Relaxed structures from a DFT study of an adlayer of atomic H on Si/Ti-terminated C54-TiSi2(131) (axes a < b < c)

They can include metastable forms and reference structures, such as a clean host or a free molecule. Learned potentials proposed many of the starting structures, and made any amorphous part.

A slab (H26Si48Ti24), relaxed in rev-vdW-DF2 with the first 36 atoms held:
98
Lattice="11.2998 0 0 -0.3276 9.7828 0 0 0 22.5" pbc="T T F"
Ti 2.534 0.134 6.02
Si -0.004 1.211 6
Si 8.731 2.317 6.04
Ti 6.192 3.394 6.02
Si 3.653 4.472 6
Si 1.088 5.578 6.04
Ti 9.849 6.655 6.02
Si 7.311 7.733 6
Si 4.746 8.839 6.04
Si 6.667 0.95 6.576
Si 4.103 2.057 6.615
Ti 1.564 3.134 6.596
Si 10.325 4.211 6.576
Si 7.76 5.317 6.615
Ti 5.221 6.395 6.596
Si 2.682 7.472 6.576
Si 0.117 8.578 6.615
Ti 8.879 9.656 6.596
Si 4.083 0.167 8.302
Si 1.518 1.274 8.342
Ti 10.279 2.351 8.322
Si 7.74 3.428 8.302
Si 5.175 4.535 8.342
Ti 2.636 5.612 8.322
Si 0.098 6.689 8.302
Si 8.832 7.796 8.342
Ti 6.294 8.873 8.322
Si 8.189 1.013 8.918
Ti 5.651 2.09 8.898
Si 3.112 3.168 8.878
Si 0.547 4.274 8.918
Ti 9.308 5.351 8.898
Si 6.769 6.428 8.878
Si 4.204 7.535 8.918
Ti 1.666 8.612 8.898
Si 10.427 9.69 8.878
Si 4.189 5.663 10.544
Si 0.479 2.409 10.596
Ti 6.686 4.558 10.634
Si 1.637 6.788 10.632
Ti 10.368 7.808 10.619
Si 7.839 8.88 10.562
Si 5.612 0.224 10.654
Ti 3.013 1.32 10.679
Si 9.276 3.499 10.672
Si 7.182 2.1 11.196
Si 4.599 3.199 11.207
Ti 2.106 4.339 11.185
Si 10.882 5.386 11.163
Si 3.227 8.652 11.193
Si 0.595 9.751 11.213
Ti 9.726 1.061 11.347
Si 8.243 6.442 11.282
Ti 5.758 7.586 11.312
H 1.825 5.469 12.641
Si 9.321 8.836 12.724
Si 4.641 1.149 12.809
Si 1.9 2.509 12.843
Si 8.319 4.217 12.785
Si 5.574 5.665 12.799
Si 0.685 7.745 12.81
Ti 3.143 6.755 12.883
Ti 7.115 0.259 12.988
Ti 10.888 3.67 13.002
H 5.654 8.535 13.123
Si 3.599 4.348 13.335
Ti 2.305 0.142 13.424
Ti 5.993 3.325 13.434
Ti 9.759 6.523 13.4
H 8.611 1.182 13.544
Si 7.192 7.458 13.739
Si 10.973 1.172 13.814
H 9.514 4.704 13.945
H 4.917 2.011 14.135
H 6.39 5.005 14.128
H 0.917 8.621 14.141
H 2.637 1.843 14.19
H 9.863 8.239 14.152
H 3.022 5.46 14.344
Si 4.047 8.963 14.335
H 7.548 8.961 14.279
H 0.741 4.262 14.418
Si 0.602 5.869 14.391
H 4.1 7.346 14.391
H 10.835 2.628 14.533
H 4.432 3.682 14.524
H 1.002 0.654 14.619
Si 7.701 2.081 14.609
H 8.392 6.693 14.604
H 6.928 0.681 14.855
H 10.209 0.573 14.983
H 6.341 7.234 14.97
H 10.422 6.26 15.084
H 2.597 9.334 15.065
H 6.431 2.978 15.187
H 4.847 9.141 15.581
H 1.287 6.156 15.692
H 8.642 2.219 15.751

A slab (H26Si48Ti24), relaxed in rev-vdW-DF2 with the first 36 atoms held:
98
Lattice="11.2998 0 0 -0.3276 9.7828 0 0 0 22.5" pbc="T T F"
Ti 2.534 0.134 6.02
Si -0.004 1.211 6
Si 8.731 2.317 6.04
Ti 6.192 3.394 6.02
Si 3.653 4.472 6
Si 1.088 5.578 6.04
Ti 9.849 6.655 6.02
Si 7.311 7.733 6
Si 4.746 8.839 6.04
Si 6.667 0.95 6.576
Si 4.103 2.057 6.615
Ti 1.564 3.134 6.596
Si 10.325 4.211 6.576
Si 7.76 5.317 6.615
Ti 5.221 6.395 6.596
Si 2.682 7.472 6.576
Si 0.117 8.578 6.615
Ti 8.879 9.656 6.596
Si 4.083 0.167 8.302
Si 1.518 1.274 8.342
Ti 10.279 2.351 8.322
Si 7.74 3.428 8.302
Si 5.175 4.535 8.342
Ti 2.636 5.612 8.322
Si 0.098 6.689 8.302
Si 8.832 7.796 8.342
Ti 6.294 8.873 8.322
Si 8.189 1.013 8.918
Ti 5.651 2.09 8.898
Si 3.112 3.168 8.878
Si 0.547 4.274 8.918
Ti 9.308 5.351 8.898
Si 6.769 6.428 8.878
Si 4.204 7.535 8.918
Ti 1.666 8.612 8.898
Si 10.427 9.69 8.878
Si 0.503 2.384 10.548
Si 5.612 0.246 10.639
Si 9.237 3.486 10.635
Si 4.172 5.639 10.555
Si 1.634 6.758 10.629
Ti 10.346 7.842 10.638
Si 7.844 8.912 10.554
Ti 3.034 1.307 10.683
Ti 6.684 4.579 10.684
Si 7.196 2.117 11.197
Si 4.599 3.192 11.234
Si 10.85 5.384 11.159
Si 8.271 6.477 11.233
Ti 5.767 7.585 11.226
Si 3.226 8.616 11.217
Si 0.6 9.771 11.186
Ti 9.731 1.067 11.281
Ti 2.066 4.337 11.273
Si 0.635 7.804 12.68
H 5.542 8.671 12.716
Si 1.936 2.465 12.803
Ti 10.757 3.449 12.813
Si 8.319 4.441 12.819
Si 9.267 8.925 12.811
Ti 7.147 0.197 12.889
Si 4.688 1.143 12.865
Si 5.618 5.751 12.875
H 9.623 2.003 12.996
H 1.75 5.428 13.02
Ti 3.044 6.807 13.122
Si 3.68 4.354 13.348
Ti 6.014 3.351 13.433
Si 7.31 7.572 13.415
Ti 2.317 0.137 13.456
Ti 9.783 6.513 13.514
Si 11.181 1.135 13.848
H 10.851 4.99 13.911
H 0.787 8.672 14.033
H 2.664 1.853 14.173
H 5.018 2.003 14.189
H 6.299 5.055 14.237
H 8.711 5.205 14.234
H 9.917 8.272 14.168
Si 8.114 2.449 14.292
H 8.146 0.84 14.368
H 3.341 5.477 14.441
H 4.292 7.47 14.398
H 6.732 8.68 14.416
Si 4.077 9.077 14.441
H 11.139 2.679 14.466
Si 0.812 5.974 14.452
H 4.47 3.644 14.557
H 8.191 6.899 14.593
H 1.168 0.648 14.785
H 2.05 6.985 14.768
H 10.287 0.678 14.975
H 6.679 2.78 15.062
H 2.596 9.375 15.115
H 10.837 6.613 15.243
H 1.221 4.898 15.406
H 8.968 2.689 15.492
H 4.826 9.327 15.711

A slab (H26Si48Ti24), relaxed in rev-vdW-DF2 with the first 36 atoms held:
98
Lattice="11.2998 0 0 -0.3276 9.7828 0 0 0 22.5" pbc="T T F"
Ti 2.534 0.134 6.02
Si -0.004 1.211 6
Si 8.731 2.317 6.04
Ti 6.192 3.394 6.02
Si 3.653 4.472 6
Si 1.088 5.578 6.04
Ti 9.849 6.655 6.02
Si 7.311 7.733 6
Si 4.746 8.839 6.04
Si 6.667 0.95 6.576
Si 4.103 2.057 6.615
Ti 1.564 3.134 6.596
Si 10.325 4.211 6.576
Si 7.76 5.317 6.615
Ti 5.221 6.395 6.596
Si 2.682 7.472 6.576
Si 0.117 8.578 6.615
Ti 8.879 9.656 6.596
Si 4.083 0.167 8.302
Si 1.518 1.274 8.342
Ti 10.279 2.351 8.322
Si 7.74 3.428 8.302
Si 5.175 4.535 8.342
Ti 2.636 5.612 8.322
Si 0.098 6.689 8.302
Si 8.832 7.796 8.342
Ti 6.294 8.873 8.322
Si 8.189 1.013 8.918
Ti 5.651 2.09 8.898
Si 3.112 3.168 8.878
Si 0.547 4.274 8.918
Ti 9.308 5.351 8.898
Si 6.769 6.428 8.878
Si 4.204 7.535 8.918
Ti 1.666 8.612 8.898
Si 10.427 9.69 8.878
Si 5.611 0.225 10.649
Ti 3.069 1.284 10.608
Si 0.507 2.397 10.59
Si 9.246 3.479 10.617
Si 4.154 5.66 10.582
Si 1.617 6.759 10.627
Si 7.805 8.923 10.556
Ti 6.67 4.581 10.663
Ti 10.369 7.834 10.653
Si 7.202 2.122 11.15
Si 0.955 0.008 11.195
Ti 9.705 1.063 11.221
Si 10.857 5.34 11.185
Si 8.256 6.506 11.192
Si 3.232 8.593 11.189
Si 4.573 3.229 11.25
Ti 2.074 4.359 11.25
Ti 5.76 7.552 11.298
Si 2.05 2.446 12.693
Si 8.34 4.559 12.682
Si 0.706 7.831 12.712
Si 4.665 1.24 12.767
Si 9.262 8.928 12.761
Si 5.505 5.677 12.937
H 5.478 8.657 12.885
Ti 7.146 0.261 12.979
H 10.289 1.629 13.009
Ti 10.746 3.414 12.969
Ti 3.079 6.782 12.982
H 1.925 5.287 13.092
Ti 6.198 3.309 13.412
Si 7.366 7.564 13.405
Ti 2.475 0.133 13.478
Ti 9.82 6.57 13.494
Si 3.683 4.178 13.695
Si 8.423 2.409 13.817
H 10.925 5.075 13.856
H 5.946 1.496 13.966
H 0.749 8.86 14.031
H 3.629 1.461 14.085
H 9.937 8.388 14.134
Si 0.412 1.307 14.23
H 6.356 5.06 14.193
H 8.814 5.179 14.159
Si 4.21 8.829 14.212
H 8.388 0.889 14.33
H 4.262 7.203 14.372
H 6.942 8.706 14.443
Si 0.873 6.019 14.451
H 9.642 2.945 14.636
H 8.239 6.88 14.588
H 0.286 2.838 14.676
H 4.882 3.413 14.665
H 2.229 6.851 14.734
H 7.339 3.013 14.918
H 2.935 4.267 14.995
H 2.826 9.253 15.045
H 10.682 0.678 15.123
H 1.755 0.921 15.061
H 10.874 6.684 15.206
H 5.049 9.079 15.423
H 1.154 4.977 15.48
